Relaxed point defects in CdAlInO4 (P4122)

Each is one defect in a periodic cell, named by the atoms that it adds and removes. Nearby atoms may have rearranged, and its site needn't be the most stable one. Unless it was free, the lattice is the bulk crystal's, which may come from another functional.

Al in place of one Cd atom (Al17Cd15In16O64, charge +1), loosely relaxed in r2SCAN:
112
Lattice="6.2382 6.2382 -8.6629 6.2382 -6.2382 -8.6629 -6.2382 6.2382 -8.6629" pbc="T T T"
Al 4.843 6.236 -23.789
O 6.138 4.851 -23.59
O 4.852 6.138 -21.896
O 4.846 3.483 -21.667
O 7.66 3.52 -21.68
Al 6.239 4.844 -21.697
O 6.401 4.909 -19.812
In 7.662 3.129 -19.514
O 2.782 4.834 -19.507
O 2.768 7.647 -19.491
Cd 4.688 4.656 -18.445
O 1.397 6.349 -17.577
Al 0.035 1.439 -17.337
In 3.079 1.425 -17.302
Al 6.218 1.427 -17.33
In 9.368 1.422 -17.309
O 1.393 2.788 -17.35
O 4.796 2.77 -17.306
O 7.635 2.77 -17.341
In 3.122 7.642 -17.333
Al 0.005 7.655 -17.326
O 1.411 9.002 -17.334
O 4.792 0.133 -17.056
O 4.845 6.34 -17.096
O 11.149 0.161 -17.012
Cd 1.578 4.66 -16.255
Cd 1.596 10.878 -16.263
Cd 7.822 4.653 -16.223
O 6.044 1.403 -15.386
O -0.106 7.636 -15.397
O 3.481 -1.399 -15.178
O 9.72 -1.392 -15.159
Al 4.847 -0.058 -15.163
O 0.107 1.442 -15.215
O 3.45 4.832 -15.16
Al -1.421 6.246 -15.159
Al 4.817 6.227 -15.165
O 3.466 7.64 -15.17
In -1.408 9.358 -15.16
O 9.76 1.421 -15.144
In -1.376 3.127 -15.127
In 4.761 3.115 -15.149
O 3.134 1.481 -15.033
O 6.146 -1.413 -14.931
O 6.109 4.824 -14.922
O -0.099 4.851 -14.889
Al 1.551 1.545 -14.081
Cd 7.814 1.594 -14.096
Cd 1.595 7.813 -14.064
O 4.849 -0.101 -13.269
O -1.415 6.15 -13.23
O 4.824 6.107 -13.243
O 1.496 3.124 -13.125
O 4.831 -2.763 -13.015
O 7.651 -2.767 -12.997
In 3.129 -1.381 -13.031
Al 6.246 -1.421 -13.003
In 9.359 -1.406 -13.001
O -1.397 3.485 -12.982
O 4.834 3.451 -13.006
O 7.642 3.467 -12.993
In 3.113 4.76 -13.018
Al 6.228 4.816 -12.999
Al -0.062 4.856 -12.996
O 1.443 0.103 -12.945
O 7.636 -0.106 -12.765
O 1.404 6.044 -12.775
Cd -1.597 1.598 -11.901
Cd 4.663 1.579 -11.91
Cd 4.655 7.82 -11.944
Cd -1.613 7.852 -11.905
O 6.345 -1.391 -11.083
O 0.136 4.792 -11.106
O 6.341 4.843 -11.069
O 2.773 -1.373 -10.895
In 1.429 3.076 -10.862
O 2.773 4.796 -10.857
In 7.652 -3.113 -10.844
Al 1.442 0.032 -10.825
Al 7.656 0.005 -10.835
O 2.792 1.389 -10.812
In 7.647 3.121 -10.83
O -3.468 4.837 -10.835
Al 1.431 6.217 -10.829
O -3.478 7.648 -10.814
O 2.774 7.634 -10.82
O 6.339 -4.836 -10.588
O 0.12 1.389 -10.597
O 6.351 1.396 -10.584
O 0.114 7.627 -10.597
Cd 4.648 -1.592 -9.747
Cd -1.583 4.654 -9.749
Cd 4.658 4.686 -9.715
O 1.404 0.099 -8.911
O -4.847 6.355 -8.904
O 1.391 6.35 -8.901
Al 0.005 1.409 -8.668
In 3.126 1.41 -8.655
O -1.401 2.767 -8.665
O 1.413 2.758 -8.687
O 4.834 2.78 -8.654
O 4.868 -3.47 -8.601
O 4.848 0.107 -8.415
Cd 1.611 4.623 -7.595
O -0.109 1.382 -6.749
O 3.477 -1.41 -6.484
O 3.47 1.411 -6.501
In -1.406 3.101 -6.504
Cd 1.586 1.588 -5.417
In 3.102 -1.406 -4.334
O 1.382 -0.11 -4.09
Al 1.411 0.003 -2.17

In in place of one O atom (Al16Cd16In17O63, charge +3), loosely relaxed in r2SCAN:
112
Lattice="6.2382 6.2382 -8.6629 6.2382 -6.2382 -8.6629 -6.2382 6.2382 -8.6629" pbc="T T T"
Al 4.842 6.224 -23.836
O 6.153 4.866 -23.572
O 4.896 6.21 -21.853
O 7.7 3.497 -21.68
Al 6.289 4.795 -21.686
O 4.868 3.518 -21.646
In 3.144 4.858 -21.627
Cd 4.395 7.89 -20.155
O 6.436 4.903 -19.796
In 7.701 3.131 -19.513
O 2.782 4.852 -19.476
O 2.58 7.635 -19.374
O 6.379 1.402 -19.261
Cd 4.709 4.657 -18.46
In 3.198 1.396 -17.518
O 1.329 6.312 -17.528
Al 0.064 1.422 -17.358
Al 6.29 1.43 -17.352
In 9.406 1.416 -17.348
O 1.492 2.746 -17.345
O 4.852 2.759 -17.317
O 7.673 2.773 -17.339
O 1.36 8.99 -17.285
In 3.041 7.606 -17.234
O 4.859 0.123 -17.066
O 11.161 0.141 -17.051
O 4.838 6.351 -17.117
Cd 1.6 4.627 -16.227
O 0.063 1.435 -15.352
O 6.083 1.388 -15.395
O -0.125 7.624 -15.358
O 3.547 -1.35 -15.211
Al 5.059 -0.173 -15.217
O 9.778 1.426 -15.178
In -1.432 3.175 -15.231
In 4.929 3.192 -15.199
O 3.51 4.827 -15.175
Al 4.862 6.243 -15.173
O 9.749 -1.369 -15.113
Al -1.428 6.244 -15.121
O 3.491 7.637 -15.139
In -1.404 9.36 -15.137
O 6.253 -1.492 -14.948
O -0.102 4.822 -14.886
O 6.185 4.861 -14.936
In 2.258 1.543 -14.633
Cd 7.868 1.587 -14.081
Cd 1.595 7.823 -14.066
O 4.89 -0.099 -13.338
O 4.885 6.124 -13.259
O -1.396 6.085 -13.202
O 4.886 -2.777 -13.051
Cd 0.124 1.66 -13.084
O 1.53 3.358 -13.057
O 4.86 3.448 -13.053
O 7.7 -2.768 -12.982
Al 6.303 -1.453 -13.005
In 3.199 -1.441 -13.027
O -1.357 3.388 -12.963
O 7.649 3.441 -12.963
In -3.119 4.793 -12.965
In 3.178 4.842 -13.007
Al 6.271 4.824 -13.006
Al 0.016 4.857 -12.991
O 1.534 -0.023 -12.898
O 1.431 6.094 -12.764
O 7.644 -0.104 -12.745
Cd -1.538 7.843 -11.974
Cd 4.661 1.569 -11.945
O 6.345 -1.416 -11.092
O 0.171 4.805 -11.088
O 6.333 4.858 -11.078
In 7.678 -3.115 -10.852
O 2.826 -1.391 -10.884
O -3.438 7.628 -10.911
Al 1.52 -0.004 -10.819
Al 7.582 -0.02 -10.794
O 2.81 1.406 -10.801
In 7.55 3.128 -10.781
In 1.548 3.164 -10.777
O -3.467 4.792 -10.817
O 2.833 4.866 -10.845
Al 1.461 6.249 -10.841
O 2.804 7.657 -10.835
O 0.157 1.425 -10.677
O 6.391 -4.84 -10.594
O 6.268 1.372 -10.539
Cd -1.557 4.638 -9.771
Cd 4.676 -1.567 -9.736
Cd 4.682 4.657 -9.696
O 1.392 0.114 -8.939
O -4.778 6.351 -8.915
O 1.428 6.354 -8.909
O 4.903 -3.471 -8.665
Al 0.006 1.406 -8.675
O -1.434 2.729 -8.714
O 1.404 2.757 -8.676
In 3.122 1.403 -8.619
Al 6.196 1.396 -8.622
O 4.807 2.776 -8.615
O 4.812 0.093 -8.368
Cd 1.638 -1.568 -7.605
Cd -4.625 4.632 -7.589
Cd 1.718 4.628 -7.623
O -0.085 1.383 -6.773
O 3.471 1.413 -6.459
In -1.378 3.077 -6.531
O 3.467 -1.408 -6.449
Cd 1.584 1.583 -5.391
O 1.416 -0.134 -4.094
Cd -1.545 1.586 -3.269
Al 1.427 -0.012 -2.197

In in place of one O atom (Al16Cd16In17O63, charge +5), loosely relaxed in r2SCAN:
112
Lattice="6.2382 6.2382 -8.6629 6.2382 -6.2382 -8.6629 -6.2382 6.2382 -8.6629" pbc="T T T"
Al 4.867 6.248 -23.813
O 6.298 4.918 -23.58
O 4.965 6.193 -21.872
O 4.902 3.5 -21.703
O 7.646 3.41 -21.602
In 3.207 4.833 -21.646
Al 6.284 4.767 -21.638
Cd 4.428 7.81 -20.361
O 6.432 4.898 -19.753
O 2.809 4.801 -19.532
O 2.601 7.567 -19.492
In 7.688 3.142 -19.418
O 6.386 1.449 -19.196
Cd 4.708 4.653 -18.422
In 3.291 1.469 -17.59
O 1.311 6.242 -17.627
O 7.703 0.144 -17.521
O 1.348 8.828 -17.483
Al 0.118 1.446 -17.289
In 9.458 1.421 -17.312
Al 6.357 1.472 -17.303
O 1.563 2.75 -17.349
O 4.886 2.789 -17.254
O 7.738 2.801 -17.293
In 3.062 7.529 -17.338
O 4.854 0.127 -17.112
O 1.632 0.192 -17.091
O 4.843 6.36 -17.12
O 11.238 0.141 -17.025
Cd 1.522 10.581 -16.491
Cd 1.615 4.62 -16.202
O 6.203 1.397 -15.42
O -0.1 7.633 -15.439
Al 4.957 0.022 -15.328
O 0.062 1.431 -15.278
O 9.827 1.427 -15.159
In -1.399 3.197 -15.184
Al 4.833 6.244 -15.177
O 3.448 7.658 -15.202
In -1.375 9.358 -15.191
O 9.791 -1.373 -15.131
O 3.404 -1.321 -15.058
In 4.863 3.131 -15.111
O 3.499 4.832 -15.142
Al -1.401 6.244 -15.146
In 1.907 0.387 -14.956
O -0.077 4.857 -14.878
O 6.139 4.862 -14.941
O 6.054 -1.313 -14.791
O 3.785 1.217 -14.545
Cd 7.919 1.555 -14.092
Cd 1.579 7.791 -14.106
O 4.887 6.178 -13.256
O -1.383 6.095 -13.214
Cd 0.429 1.803 -13.074
O 7.79 -2.887 -13.024
O 4.907 -2.766 -13.024
Al 6.464 -1.678 -13.008
O -1.331 3.394 -12.958
O 7.673 3.441 -13.034
O 4.879 3.52 -12.989
In -3.076 4.769 -12.988
Al 6.262 4.834 -13.046
In 3.168 4.896 -12.977
In 3.134 -1.664 -12.917
O 1.517 -0.139 -12.889
O 1.475 3.596 -12.898
Al 0.063 4.904 -12.948
O 7.605 -0.199 -12.809
O 1.434 6.196 -12.697
Cd 4.513 1.658 -12.004
Cd -1.457 7.838 -11.992
O 6.356 -1.523 -11.151
O 6.374 4.857 -11.093
O 0.148 4.916 -11.02
O 2.841 -1.358 -10.854
Al 7.577 -0.079 -10.866
In 7.522 3.041 -10.937
O -3.411 7.558 -10.946
In 7.743 -3.166 -10.834
Al 1.477 0.021 -10.769
O 2.748 1.437 -10.821
O -3.519 4.79 -10.809
O 2.841 4.927 -10.798
Al 1.471 6.298 -10.794
O 2.848 7.713 -10.778
O 6.21 1.273 -10.699
O 0.139 1.454 -10.667
In 1.497 3.264 -10.693
Cd -1.594 4.63 -9.813
Cd 4.719 -1.604 -9.718
Cd 4.703 4.691 -9.716
O 1.387 0.153 -8.907
Al 6.173 1.321 -8.719
Al -0.016 1.443 -8.673
O -1.474 2.766 -8.69
O 4.84 2.771 -8.679
O 4.984 -3.477 -8.624
In 3.124 1.427 -8.642
O 1.39 2.807 -8.61
O 4.799 0.084 -8.412
Cd 1.617 -1.544 -7.559
Cd 1.629 4.691 -7.523
O -0.136 1.428 -6.768
In -1.447 3.101 -6.552
O 3.49 -1.393 -6.467
O 3.519 1.421 -6.501
Cd 1.614 1.504 -5.524
O 1.432 -0.156 -4.179
Cd -1.489 1.536 -3.166
Al 1.471 -0.046 -2.361
O 0.265 1.286 -1.838

In in place of one O atom (Al16Cd16In17O63, charge +4, atomic moments summing to 0.6 μB), loosely relaxed in r2SCAN:
112
Lattice="6.2382 6.2382 -8.6629 6.2382 -6.2382 -8.6629 -6.2382 6.2382 -8.6629" pbc="T T T"
Al 4.837 6.256 -23.827
O 6.33 4.933 -23.607
O 4.968 6.184 -21.892
O 4.963 3.496 -21.702
O 7.783 3.53 -21.613
In 3.225 4.816 -21.644
Al 6.333 4.788 -21.64
Cd 4.442 7.788 -20.369
O 6.443 4.929 -19.762
In 7.726 3.167 -19.451
O 2.825 4.779 -19.531
O 2.63 7.54 -19.462
O 6.425 1.472 -19.241
Cd 4.728 4.669 -18.432
O 1.331 6.207 -17.598
In 3.269 1.492 -17.469
O 1.367 8.784 -17.454
O 1.502 2.744 -17.354
O 1.538 0.137 -17.268
In 9.433 1.429 -17.32
Al 0.066 1.452 -17.332
Al 6.339 1.474 -17.343
O 4.92 2.809 -17.306
O 7.729 2.801 -17.303
In 3.079 7.496 -17.306
O 4.913 0.121 -17.205
O 4.867 6.354 -17.094
O 11.186 0.145 -17.041
Cd 1.606 10.565 -16.549
Cd 1.609 4.584 -16.17
Al 4.891 0.018 -15.41
O 6.145 1.393 -15.416
O -0.08 7.621 -15.402
O 0.011 1.426 -15.313
O 3.557 1.349 -15.161
O 9.79 1.425 -15.154
In -1.441 3.2 -15.18
O 3.459 7.646 -15.17
In -1.35 9.352 -15.18
O 9.801 -1.389 -15.133
O 3.413 -1.278 -15.112
In 4.858 3.147 -15.143
O 3.507 4.843 -15.141
Al -1.406 6.249 -15.119
Al 4.849 6.24 -15.149
In 1.785 0.301 -15.02
O -0.098 4.847 -14.868
O 6.156 4.856 -14.912
O 6.038 -1.292 -14.81
Cd 7.867 1.542 -14.097
Cd 1.6 7.871 -14.05
O -1.388 6.102 -13.19
O 4.896 6.131 -13.229
Cd 0.432 1.834 -13.107
O 7.795 -2.874 -13.036
O 4.924 -2.771 -13.028
Al 6.454 -1.65 -13.012
O -1.343 3.388 -12.954
O 4.865 3.421 -12.992
O 7.675 3.422 -13.014
In -3.086 4.772 -12.951
Al 6.265 4.795 -13.008
In 3.184 4.859 -12.973
O 1.502 -0.07 -12.9
O 1.469 3.612 -12.905
Al 0.07 4.922 -12.949
In 3.281 -1.427 -12.844
O 7.632 -0.201 -12.796
O 1.454 6.202 -12.718
Cd 4.56 1.44 -12.048
Cd -1.492 7.841 -11.942
O 6.38 -1.533 -11.138
O 6.369 4.812 -11.06
O 0.161 4.922 -11.034
In 7.526 3 -10.92
O -3.41 7.548 -10.868
In 7.746 -3.19 -10.844
O 2.814 -1.327 -10.765
Al 7.603 -0.103 -10.842
O 2.76 1.459 -10.795
O -3.518 4.737 -10.778
O 2.844 4.929 -10.803
Al 1.484 6.309 -10.814
O 2.854 7.712 -10.791
Al 1.47 0.052 -10.729
O 6.241 1.249 -10.652
In 1.508 3.264 -10.69
O 0.136 1.473 -10.643
Cd -1.573 4.605 -9.821
Cd 4.738 -1.585 -9.718
Cd 4.69 4.668 -9.705
O 1.383 0.18 -8.869
O 1.463 6.386 -8.872
Al 6.194 1.298 -8.688
O -1.475 2.762 -8.658
O 4.864 2.763 -8.653
O 4.94 -3.465 -8.624
In 3.132 1.444 -8.623
Al -0.013 1.462 -8.638
O 1.392 2.825 -8.596
O 4.804 0.084 -8.38
Cd 1.612 -1.55 -7.568
Cd 1.61 4.71 -7.506
O -0.13 1.431 -6.732
O 3.519 1.429 -6.477
In -1.459 3.108 -6.52
O 3.468 -1.379 -6.437
Cd 1.614 1.471 -5.472
O 1.431 -0.171 -4.097
Cd -1.505 1.55 -3.208
Al 1.463 -0.07 -2.237
O 0.218 1.302 -1.871

In in place of one Cd atom (Al16Cd15In17O64, charge +1), relaxed in r2SCAN:
112
Lattice="6.2382 6.2382 -8.6629 6.2382 -6.2382 -8.6629 -6.2382 6.2382 -8.6629" pbc="T T T"
Al 4.814 6.225 -23.817
O 6.138 4.853 -23.583
O 4.854 6.136 -21.905
O 4.835 3.476 -21.67
O 7.648 3.485 -21.654
Al 6.228 4.812 -21.671
Cd 4.638 7.833 -20.566
O 6.369 4.869 -19.766
In 7.645 3.119 -19.493
O 2.774 4.834 -19.504
O 2.769 7.646 -19.486
Cd 4.662 4.655 -18.424
O 1.399 6.352 -17.577
In 3.118 1.418 -17.358
Al 6.231 1.413 -17.326
In 9.359 1.404 -17.331
O 1.41 2.768 -17.329
O 4.821 2.769 -17.315
O 7.641 2.76 -17.334
In 3.122 7.65 -17.329
Al 0.005 7.655 -17.329
O 1.41 9.003 -17.338
O 4.815 0.12 -17.067
O 11.108 0.129 -17.058
O 4.845 6.347 -17.087
Cd 1.59 4.663 -16.259
Cd 1.594 10.873 -16.263
Cd 7.824 4.65 -16.247
O -0.049 1.411 -15.358
O 6.086 1.4 -15.394
O -0.105 7.634 -15.405
O 9.713 -1.403 -15.156
Al 4.819 -0.019 -15.153
O 9.724 1.407 -15.17
In -1.441 3.139 -15.169
In 4.83 3.139 -15.166
O 3.465 4.831 -15.152
Al -1.415 6.245 -15.163
Al 4.827 6.244 -15.163
O 3.47 7.645 -15.168
In -1.406 9.358 -15.166
O 3.463 -1.4 -15.148
O 3.371 1.426 -15.126
O 6.126 -1.395 -14.919
O -0.108 4.831 -14.919
O 6.13 4.847 -14.919
In 1.571 1.571 -14.079
Cd 7.821 1.594 -14.086
Cd 1.592 7.821 -14.072
O 4.832 -0.109 -13.242
O -1.394 6.126 -13.242
O 4.847 6.129 -13.242
O 4.845 -2.774 -13.008
O 7.652 -2.762 -12.995
In 3.139 -1.44 -12.991
Al 6.247 -1.415 -12.999
In 9.359 -1.406 -12.997
O 1.431 3.37 -13.036
O -1.401 3.464 -13.014
O 4.831 3.466 -13.011
O 7.648 3.471 -12.992
Al -0.019 4.819 -13.009
In 3.139 4.828 -12.996
Al 6.245 4.826 -12.999
O 1.413 -0.051 -12.806
O 7.636 -0.105 -12.758
O 1.401 6.084 -12.768
Cd 4.666 1.592 -11.906
Cd -1.595 7.832 -11.928
O 6.351 -1.394 -11.078
O 0.122 4.814 -11.096
O 6.349 4.844 -11.075
O 2.766 -1.396 -10.854
In 7.652 -3.114 -10.839
Al 1.425 0.012 -10.817
Al 7.657 0.004 -10.833
O 2.772 1.406 -10.833
In 1.421 3.115 -10.807
In 7.652 3.121 -10.832
O -3.465 4.837 -10.838
O 2.772 4.821 -10.846
Al 1.414 6.23 -10.836
O -3.471 7.649 -10.837
O 2.764 7.638 -10.828
O 6.351 -4.838 -10.589
O 0.118 1.399 -10.593
O 6.354 1.397 -10.585
O 0.104 7.625 -10.591
Cd 4.653 -1.59 -9.748
Cd -1.584 4.651 -9.748
Cd 4.658 4.658 -9.735
O 1.401 0.111 -8.911
O 1.388 6.342 -8.908
O -4.837 6.355 -8.906
Al 6.251 -4.815 -8.683
Al 0.002 1.415 -8.661
In 3.126 1.409 -8.66
O -1.402 2.77 -8.661
O 1.414 2.763 -8.664
O 4.833 2.77 -8.658
O 4.843 -3.476 -8.643
O 4.845 0.11 -8.421
Cd 1.592 4.639 -7.574
O -0.107 1.396 -6.745
O 3.463 -1.392 -6.492
O 3.475 1.411 -6.503
In -1.407 3.116 -6.505
Cd 1.592 1.593 -5.416
In 3.117 -1.407 -4.333
O 1.398 -0.109 -4.091
Cd -1.585 1.587 -3.255
Al 1.417 0.001 -2.174
